Relaxed structures from a DFT study of randomly placed Si atoms on Ni sites in Ni2Si (Pnma); 3.1 per 100 lattice sites, or 5% of the Ni sites

They can include metastable forms, forms that only their symmetry keeps from distorting, and reference structures, such as a clean host or a free molecule. Many lattices were held, and may come from another functional. Learned potentials proposed many of the starting structures, and made any amorphous part.

A periodic cell (122 Ni and 70 Si atoms), relaxed in PBEsol with the lattice free:
192
Lattice="-9.7102 -3.7117 -7.0766 -9.741 3.7191 7.1156 0.0097 11.1561 -7.1015" pbc="T T T"
Ni -9.488 6.52 -12.64
Si -8.272 8.41 -11.331
Ni -10.506 4.663 -11.061
Ni -10.555 8.386 -10.944
Ni -8.722 2.708 -10.164
Ni -8.888 6.547 -10.155
Si -11.099 2.82 -9.78
Si -11.174 6.515 -9.798
Si -6.28 6.531 -9.809
Ni -12.366 4.654 -9.163
Ni -7.486 4.664 -9.107
Ni -12.381 8.389 -9.145
Ni -7.499 8.394 -9.082
Ni -9.875 0.914 -8.588
Ni -9.949 4.689 -8.565
Ni -5.057 8.406 -8.588
Ni -14.798 8.36 -8.506
Ni -9.947 8.355 -8.508
Si -13.585 6.5 -7.905
Si -8.716 6.524 -7.861
Si -13.569 10.223 -7.91
Si -3.758 10.18 -7.873
Si -8.852 2.873 -7.773
Si -8.748 10.142 -7.77
Si -8.793 -1.017 -7.664
Ni -6.473 2.785 -7.573
Ni -6.305 10.403 -7.612
Ni -1.443 10.395 -7.569
Ni -11.29 2.785 -7.47
Ni -11.326 6.505 -7.48
Ni -6.424 6.547 -7.515
Ni -16.154 10.226 -7.483
Ni -11.304 10.237 -7.483
Ni -8.171 0.958 -6.704
Ni -12.996 4.636 -6.679
Ni -8.121 4.689 -6.678
Ni -3.224 8.338 -6.692
Ni -12.987 8.354 -6.666
Ni -12.952 0.974 -6.644
Ni -17.986 8.23 -6.562
Ni -8.118 8.326 -6.597
Si -5.832 4.663 -6.363
Si -0.996 8.448 -6.354
Si -10.686 0.921 -6.255
Si -15.653 4.634 -6.304
Si -10.73 4.654 -6.254
Si -15.64 8.358 -6.257
Si -5.849 8.41 -6.317
Si -10.738 8.358 -6.248
Si -10.743 -2.772 -6.079
Ni -14.377 2.79 -5.655
Ni -4.626 2.787 -5.669
Ni -4.609 6.547 -5.654
Ni -14.381 6.497 -5.638
Ni -9.514 6.503 -5.552
Ni -14.356 10.197 -5.63
Ni -9.523 10.219 -5.586
Ni -4.602 10.215 -5.647
Ni -9.511 -0.942 -5.473
Ni -9.515 2.805 -5.498
Ni -7.064 2.806 -5.083
Ni -2.102 6.551 -5.11
Ni -7.05 10.217 -5.072
Ni -11.934 -0.929 -4.982
Ni -7.066 -0.875 -5.041
Ni -11.945 2.798 -4.992
Ni -16.858 6.519 -5.008
Ni -11.942 6.505 -5.001
Ni -7.053 6.49 -5.028
Ni -16.788 10.243 -4.991
Ni -11.938 10.21 -5.009
Ni -2.198 10.24 -5.026
Si -8.306 0.968 -4.424
Si -13.159 4.643 -4.373
Si -8.299 4.639 -4.431
Si -3.296 4.692 -4.391
Si -13.161 8.358 -4.37
Si -3.395 8.38 -4.384
Si -13.155 12.067 -4.375
Si -3.476 12.089 -4.37
Si -13.137 0.925 -4.337
Si -17.896 4.55 -4.34
Si -8.25 8.32 -4.307
Si -8.233 12.113 -4.299
Si -17.923 8.461 -4.199
Ni -5.54 4.703 -4.125
Ni -15.405 0.886 -3.981
Ni -5.637 0.938 -3.991
Ni -15.439 4.635 -4.019
Ni -10.526 8.346 -3.961
Ni -15.428 8.4 -3.96
Ni -5.669 8.394 -3.99
Ni -10.531 12.042 -3.956
Ni -15.413 12.059 -3.979
Ni -10.564 0.943 -3.926
Ni -10.551 4.651 -3.942
Ni -5.762 12.099 -3.832
Ni -3.961 2.794 -3.156
Ni -13.756 6.494 -3.153
Ni -3.965 6.524 -3.179
Ni -8.828 10.211 -3.204
Ni -13.783 -0.929 -3.108
Ni -3.989 -0.907 -3.134
Ni -13.773 2.784 -3.147
Ni -13.751 10.215 -3.141
Ni -4.031 10.23 -3.141
Ni -8.778 -0.796 -3.019
Ni -8.709 2.799 -2.996
Ni -8.741 6.384 -3.036
Si -6.301 2.901 -2.936
Si -6.343 -0.995 -2.848
Si -16.04 2.698 -2.78
Si -1.499 2.892 -2.841
Si -6.244 6.527 -2.822
Si -15.998 6.553 -2.78
Si -11.14 -0.907 -2.692
Si -11.112 2.799 -2.72
Si -11.102 6.502 -2.734
Si -11.127 10.201 -2.74
Si -6.323 10.201 -2.716
Ni -12.379 0.945 -2.066
Ni -12.386 4.642 -2.097
Ni -12.381 8.339 -2.107
Ni -12.386 12.04 -2.076
Ni -2.648 0.954 -2.01
Ni -2.654 4.694 -2.039
Ni -7.515 8.331 -2.024
Ni -7.526 12.089 -1.988
Ni -17.375 0.935 -1.836
Si -5.021 0.931 -1.783
Si -7.624 0.991 -1.798
Si -17.275 4.634 -1.767
Si -7.574 4.648 -1.737
Ni -14.917 4.638 -1.572
Ni -5.203 4.613 -1.613
Ni -14.827 0.915 -1.504
Ni -9.895 4.649 -1.477
Ni -14.802 8.377 -1.489
Ni -9.969 8.391 -1.498
Ni -5.088 8.355 -1.482
Ni -9.963 12.116 -1.46
Ni -9.92 0.929 -1.447
Si -8.729 10.248 -0.972
Si -3.886 6.486 -0.853
Si -13.633 2.791 -0.841
Si -3.805 2.874 -0.782
Si -13.628 6.493 -0.847
Si -13.605 10.233 -0.833
Si -8.852 6.612 -0.648
Si -8.709 13.9 -0.643
Ni -6.275 2.576 -0.534
Si -8.934 2.794 -0.518
Ni -6.481 6.464 -0.482
Ni -1.474 2.705 -0.434
Ni -16.188 2.787 -0.427
Ni -11.341 2.801 -0.403
Ni -11.345 6.465 -0.436
Ni -11.333 10.233 -0.449
Ni -6.475 10.217 -0.411
Ni -13.022 0.935 0.406
Ni -8.132 0.908 0.448
Ni -3.273 0.947 0.422
Ni -13.042 4.642 0.36
Ni -13.025 8.371 0.389
Ni -8.306 8.535 0.448
Ni -8.192 4.687 0.471
Ni -17.766 0.902 0.644
Si -15.508 0.928 0.8
Si -5.859 4.61 0.769
Si -15.579 4.661 0.792
Si -10.742 4.651 0.84
Si -10.759 8.325 0.753
Si -10.743 0.939 0.851
Si -5.853 0.921 1.023
Ni -14.379 2.805 1.478
Ni -4.627 2.801 1.454
Ni -9.536 6.528 1.602
Ni -9.551 2.798 1.666
Si -9.498 10.246 1.795
Ni -11.974 2.767 2.042
Ni -7.074 2.809 2.008
Ni -7.074 6.431 2.037
Ni -11.96 6.529 2.021
Si -13.116 4.659 2.672
Si -8.29 4.63 2.827
Ni -10.534 8.439 3.115
Ni -10.645 4.662 3.192
Ni -8.918 2.801 4.099
Ni -8.794 6.548 4.088
Si -11.283 2.701 4.271
Si -6.384 2.835 4.381
Si -10.022 4.633 5.378

A periodic cell (122 Ni and 70 Si atoms), relaxed in PBEsol with the lattice free:
192
Lattice="4.8728 -11.1717 0.0462 9.7531 7.4512 0.0605 0.0982 -0.0152 14.158" pbc="T T T"
Ni 1.627 -2.78 0.419
Ni 6.492 -2.789 0.445
Ni 1.632 0.939 0.405
Ni 6.478 -6.524 0.452
Ni 6.461 0.944 0.472
Ni 11.263 0.872 0.546
Ni 6.455 4.676 0.51
Ni 11.22 -2.659 0.558
Si 8.781 -2.809 0.709
Si 3.859 -6.507 0.817
Si 3.907 -2.78 0.815
Si 3.893 0.932 0.829
Si 8.721 1.033 0.812
Si 8.758 -6.508 0.897
Si 13.589 -2.786 0.885
Si 8.763 4.667 0.874
Ni 5.085 -8.387 1.471
Ni 5.103 -4.671 1.465
Ni 5.125 -0.92 1.525
Ni 5.084 2.8 1.518
Ni 9.978 6.544 1.509
Ni 9.945 -4.591 1.6
Ni 9.978 2.824 1.552
Si 10.055 -0.869 1.669
Ni 2.656 -4.646 2.033
Ni 7.522 -8.399 2.116
Ni 12.413 -4.731 2.147
Ni 7.719 -1.096 2.135
Ni 2.657 -0.927 2.057
Ni 12.358 -0.906 2.121
Ni 7.533 2.788 2.112
Ni 7.545 -4.588 2.176
Si 6.293 -6.53 2.722
Si 1.423 -2.793 2.719
Si 6.148 -2.789 2.7
Si 1.422 0.905 2.695
Si 6.376 0.894 2.765
Si 6.294 4.642 2.795
Si 11.425 -2.876 2.891
Si 11.288 1.015 2.924
Ni 3.939 -2.802 3.137
Ni 4.065 0.913 3.135
Ni 8.927 0.92 3.146
Ni 8.875 -6.558 3.192
Ni 3.996 -6.536 3.152
Si 8.951 -2.903 3.247
Ni 13.762 -2.802 3.212
Ni 8.902 4.639 3.196
Ni 5.686 -8.404 3.92
Ni 5.685 -4.682 3.923
Ni 0.831 -0.955 3.935
Ni 10.533 -1.007 3.907
Ni 5.719 2.773 3.941
Ni 10.518 -4.666 4.008
Ni 5.766 -0.917 3.985
Ni 10.584 2.82 4.052
Si 8.31 -8.412 4.393
Si 3.404 -4.675 4.372
Si 3.441 -0.92 4.352
Si 13.176 -0.947 4.448
Si 8.312 2.787 4.41
Si 8.211 -4.818 4.474
Si 13.18 -4.681 4.463
Si 8.234 -0.836 4.471
Ni 7.114 -2.83 4.905
Ni 2.217 -2.797 5.015
Ni 2.191 0.908 4.968
Ni 6.985 -6.617 5.083
Ni 7.053 0.987 5.117
Ni 7.077 4.647 5.079
Ni 11.961 -2.802 5.174
Ni 11.954 0.913 5.158
Ni 4.621 -10.383 5.615
Ni 9.489 -2.858 5.622
Ni 4.655 -2.674 5.555
Ni 4.613 0.998 5.648
Ni 4.616 -6.535 5.674
Ni 9.49 -6.51 5.686
Ni 9.508 0.908 5.665
Ni 9.541 4.622 5.678
Si 5.703 -8.528 6.185
Si 5.682 -4.55 6.176
Si 10.75 -0.999 6.213
Si 5.89 2.846 6.201
Si 10.808 -4.675 6.254
Si 1.028 -0.987 6.253
Si 5.836 -0.849 6.322
Si 10.766 2.759 6.365
Ni 7.948 -8.355 6.671
Ni 7.883 -4.763 6.69
Ni 3.314 -4.637 6.697
Ni 3.287 -0.945 6.687
Ni 8.102 -0.919 6.703
Ni 8.134 2.844 6.731
Ni 13.031 -4.699 6.799
Ni 13.038 -0.982 6.763
Si 6.464 -6.561 7.42
Ni 1.656 -2.819 7.501
Ni 6.412 -2.773 7.455
Ni 1.563 0.902 7.466
Ni 11.136 0.757 7.605
Ni 6.326 1.099 7.607
Ni 6.345 4.686 7.647
Ni 11.156 -2.841 7.68
Si 8.689 -2.872 7.821
Si 3.683 -6.52 7.936
Si 8.873 -6.535 7.895
Si 3.97 -2.796 7.916
Si 3.852 0.919 7.864
Si 8.693 0.984 7.899
Si 13.637 -2.807 7.989
Si 8.776 4.644 7.976
Ni 5.206 -8.251 8.522
Ni 5.245 -4.83 8.513
Ni 5.183 -0.912 8.618
Ni 10.038 2.787 8.637
Ni 10.029 6.503 8.615
Si 10.061 -0.979 8.851
Si 5.231 2.785 8.916
Si 10.121 -4.643 8.963
Ni 7.707 -8.382 9.15
Ni 7.727 -0.968 9.136
Ni 7.736 -4.689 9.158
Ni 12.446 -4.657 9.239
Ni 2.788 -4.578 9.177
Ni 2.75 -0.949 9.176
Ni 12.438 -0.934 9.176
Ni 7.567 2.789 9.202
Si 1.512 -2.784 9.81
Si 6.472 -2.809 9.793
Si 1.56 0.921 9.781
Si 11.397 1.042 9.949
Si 6.48 -6.536 9.958
Si 6.55 0.826 9.961
Si 11.508 -2.785 10.137
Si 6.612 4.649 10.11
Ni 4.143 -6.515 10.216
Ni 4.211 -2.786 10.212
Ni 9.067 -2.814 10.205
Ni 4.186 0.924 10.185
Ni 9.024 0.933 10.235
Ni 9.029 -6.543 10.26
Ni 13.899 -2.783 10.303
Ni 9.005 4.659 10.294
Ni 5.876 -8.416 11.044
Ni 5.912 -4.636 11.032
Ni 0.982 -0.932 11.037
Ni 10.75 -0.866 11.034
Ni 5.903 -0.99 11.09
Ni 5.874 2.751 11.114
Ni 10.721 2.832 11.135
Ni 10.738 -4.649 11.182
Si 3.626 -4.642 11.446
Si 3.606 -0.942 11.435
Si 8.441 -8.409 11.53
Si 8.437 -4.665 11.531
Si 8.457 -0.93 11.512
Si 13.341 -0.917 11.521
Si 8.456 2.79 11.505
Si 13.351 -4.644 11.571
Ni 2.385 -2.79 12.095
Ni 2.371 0.902 12.084
Ni 7.244 -6.542 12.18
Ni 7.26 -2.803 12.152
Ni 7.251 0.925 12.194
Ni 12.134 0.969 12.214
Ni 12.155 -2.786 12.326
Ni 7.275 4.662 12.278
Ni 4.818 -10.256 12.728
Ni 4.812 -6.523 12.686
Ni 4.818 -2.8 12.698
Ni 9.687 -2.764 12.683
Ni 4.8 0.932 12.7
Ni 9.678 0.936 12.736
Ni 9.676 -6.507 12.761
Ni 9.703 4.652 12.765
Si 1.16 -0.939 13.347
Si 10.941 -0.906 13.285
Si 6.015 -8.394 13.37
Si 6.016 -4.667 13.363
Si 5.994 -0.933 13.405
Si 5.978 2.802 13.444
Si 10.905 2.784 13.447
Si 10.867 -4.631 13.516
Ni 3.427 -4.657 13.744
Ni 3.438 -0.937 13.748
Ni 8.291 -8.381 13.823
Ni 8.276 -4.703 13.826
Ni 8.283 -0.895 13.808
Ni 13.183 -0.925 13.83
Ni 8.265 2.836 13.787
Ni 13.157 -4.663 13.859

A periodic cell (122 Ni and 70 Si atoms), relaxed in PBEsol with the lattice free:
192
Lattice="-9.7477 -7.4516 0.02 -9.7539 7.4595 0.0398 0.0429 -0.0191 -14.1512" pbc="T T T"
Ni -13.012 -2.808 -13.703
Ni -8.114 -2.765 -13.671
Ni -17.95 0.893 -13.656
Ni -13.067 0.892 -13.716
Ni -8.115 0.881 -13.662
Ni -3.259 0.93 -13.73
Ni -13.054 4.615 -13.741
Ni -8.118 4.619 -13.668
Si -5.805 -2.832 -13.475
Si -10.725 -6.538 -13.316
Si -15.594 -2.81 -13.314
Si -10.727 -2.807 -13.298
Si -15.619 0.887 -13.276
Si -10.775 0.898 -13.285
Si -5.825 0.911 -13.29
Si -10.771 4.62 -13.311
Ni -4.64 -1.007 -12.651
Ni -14.415 2.763 -12.69
Ni -4.641 2.787 -12.663
Ni -9.515 -4.675 -12.573
Ni -14.402 -0.96 -12.64
Ni -9.521 -0.934 -12.615
Ni -9.549 2.77 -12.577
Ni -9.551 6.463 -12.627
Ni -11.964 -4.689 -12.061
Ni -16.84 -0.947 -12.085
Ni -2.202 -0.883 -12.105
Ni -11.971 2.714 -12.053
Ni -7.089 2.756 -12.068
Ni -7.018 -4.526 -12
Ni -7.033 -1.045 -11.973
Ni -11.973 -0.933 -12.044
Si -13.177 -2.815 -11.393
Si -8.445 -2.801 -11.398
Si -13.229 0.899 -11.401
Si -8.281 0.898 -11.367
Si -3.456 0.916 -11.417
Si -8.277 4.618 -11.378
Si -12.962 4.662 -11.424
Si -17.984 0.956 -11.336
Ni -10.533 -6.53 -11.021
Ni -15.464 -2.817 -11.004
Ni -10.657 -2.806 -10.986
Si -5.637 -2.796 -11.005
Ni -15.508 0.906 -10.971
Ni -10.564 0.904 -10.986
Ni -5.723 0.928 -10.994
Ni -10.58 4.632 -11
Ni -13.834 2.844 -10.301
Ni -8.869 6.499 -10.254
Ni -13.778 -0.96 -10.158
Ni -4.047 -0.988 -10.217
Ni -4.016 2.777 -10.184
Ni -8.841 -4.674 -10.133
Ni -8.874 -0.935 -10.14
Ni -8.882 2.774 -10.149
Si -11.153 -4.688 -9.79
Si -16.053 -0.977 -9.786
Si -11.162 -0.941 -9.754
Si -1.395 -0.942 -9.849
Si -11.158 2.769 -9.775
Si -6.281 2.795 -9.778
Si -6.35 -4.777 -9.698
Si -6.333 -0.837 -9.694
Ni -7.467 -2.791 -9.17
Ni -2.64 0.911 -9.165
Ni -12.375 -2.813 -9.114
Ni -12.403 0.911 -9.141
Ni -7.524 0.982 -9.07
Ni -12.376 4.643 -9.109
Ni -7.527 4.62 -9.095
Ni -17.277 0.843 -9.036
Ni -5.071 -2.844 -8.694
Ni -9.963 -6.514 -8.559
Ni -14.808 -2.822 -8.518
Ni -9.908 -2.804 -8.532
Ni -14.828 0.896 -8.51
Ni -9.957 0.924 -8.503
Ni -5.059 0.923 -8.526
Ni -9.967 4.634 -8.523
Si -13.535 2.749 -8.076
Si -8.768 6.485 -8.013
Si -13.569 -0.951 -7.858
Si -3.88 -0.97 -7.895
Si -3.835 2.784 -7.88
Si -8.727 -4.681 -7.831
Si -8.735 -0.929 -7.837
Si -8.751 2.811 -7.831
Ni -1.613 -0.942 -7.575
Ni -11.311 -4.615 -7.482
Ni -16.251 -1.048 -7.492
Ni -11.319 2.752 -7.453
Ni -6.458 2.787 -7.471
Ni -6.437 -4.712 -7.422
Ni -11.294 -0.941 -7.444
Ni -6.457 -0.876 -7.433
Ni -3.268 0.906 -6.67
Ni -12.969 -2.807 -6.639
Ni -8.112 -2.804 -6.644
Ni -18.059 0.795 -6.622
Ni -13.093 0.983 -6.605
Ni -8.155 0.967 -6.637
Ni -13.153 4.525 -6.644
Ni -8.293 4.741 -6.581
Si -5.793 -2.749 -6.442
Si -15.699 0.789 -6.353
Si -10.73 -6.463 -6.324
Si -10.791 4.633 -6.302
Si -15.651 -2.83 -6.233
Si -10.681 -2.803 -6.224
Si -10.746 0.931 -6.201
Si -5.827 0.936 -6.226
Ni -14.383 -0.988 -5.606
Ni -9.487 -0.909 -5.564
Ni -4.614 2.799 -5.602
Ni -9.427 -4.666 -5.528
Ni -4.585 -0.984 -5.549
Si -14.298 2.717 -5.503
Ni -9.506 2.818 -5.438
Si -9.443 6.539 -5.286
Ni -2.006 -0.841 -5.116
Ni -11.911 -4.694 -4.991
Ni -11.926 -0.951 -4.994
Ni -16.847 -0.858 -5.009
Ni -7.052 2.743 -4.975
Ni -12.026 2.799 -5.03
Ni -6.82 -4.357 -4.939
Ni -7.007 -1.059 -4.934
Si -8.23 0.841 -4.39
Si -3.396 0.896 -4.354
Si -17.809 1.136 -4.354
Si -13.142 -2.816 -4.341
Si -8.438 -2.785 -4.333
Si -8.084 4.66 -4.28
Si -12.888 4.82 -4.291
Si -13.021 0.853 -4.224
Ni -15.338 1.003 -4.098
Ni -10.426 -6.497 -3.956
Ni -15.435 -2.828 -3.926
Ni -10.637 -2.801 -3.898
Si -5.58 -2.609 -3.877
Ni -5.703 0.946 -3.915
Ni -10.559 1.016 -3.857
Ni -10.51 4.678 -3.935
Ni -13.778 2.907 -3.212
Ni -13.758 -0.969 -3.103
Ni -8.868 -0.911 -3.083
Ni -4.114 -0.901 -3.084
Ni -18.421 -0.794 -3.051
Si -9.034 2.801 -3.062
Ni -3.906 2.763 -3.131
Ni -8.754 -4.679 -3.014
Si -16.012 -0.967 -2.754
Si -11.121 -4.675 -2.691
Si -6.311 -4.693 -2.681
Si -11.169 -0.916 -2.679
Si -1.288 -0.897 -2.72
Si -11.438 2.829 -2.669
Si -6.449 -0.749 -2.579
Si -6.12 2.814 -2.649
Ni -2.602 0.898 -2.064
Ni -7.625 1.179 -2.087
Ni -12.381 -2.809 -2.022
Ni -7.487 -2.76 -2.031
Ni -12.433 0.908 -1.978
Ni -7.549 4.575 -2.035
Ni -12.376 4.79 -2.013
Si -17.328 0.904 -1.679
Ni -5.075 -2.815 -1.587
Ni -14.968 0.914 -1.557
Ni -9.886 -6.516 -1.465
Ni -9.965 4.517 -1.482
Ni -14.834 -2.79 -1.432
Ni -9.948 -2.748 -1.447
Ni -9.985 0.935 -1.393
Ni -5.101 0.938 -1.431
Si -13.654 -0.929 -0.784
Si -8.748 -0.91 -0.763
Si -3.877 -0.92 -0.782
Si -13.676 2.763 -0.811
Si -3.853 2.801 -0.805
Si -8.9 6.403 -0.69
Si -8.853 -4.57 -0.642
Si -8.782 2.766 -0.587
Ni -11.311 -4.65 -0.382
Ni -6.503 -4.707 -0.395
Ni -16.279 -0.936 -0.419
Ni -11.373 -0.944 -0.367
Ni -1.57 -0.937 -0.421
Ni -11.395 2.773 -0.353
Ni -6.47 2.794 -0.375
Ni -6.464 -0.909 -0.335
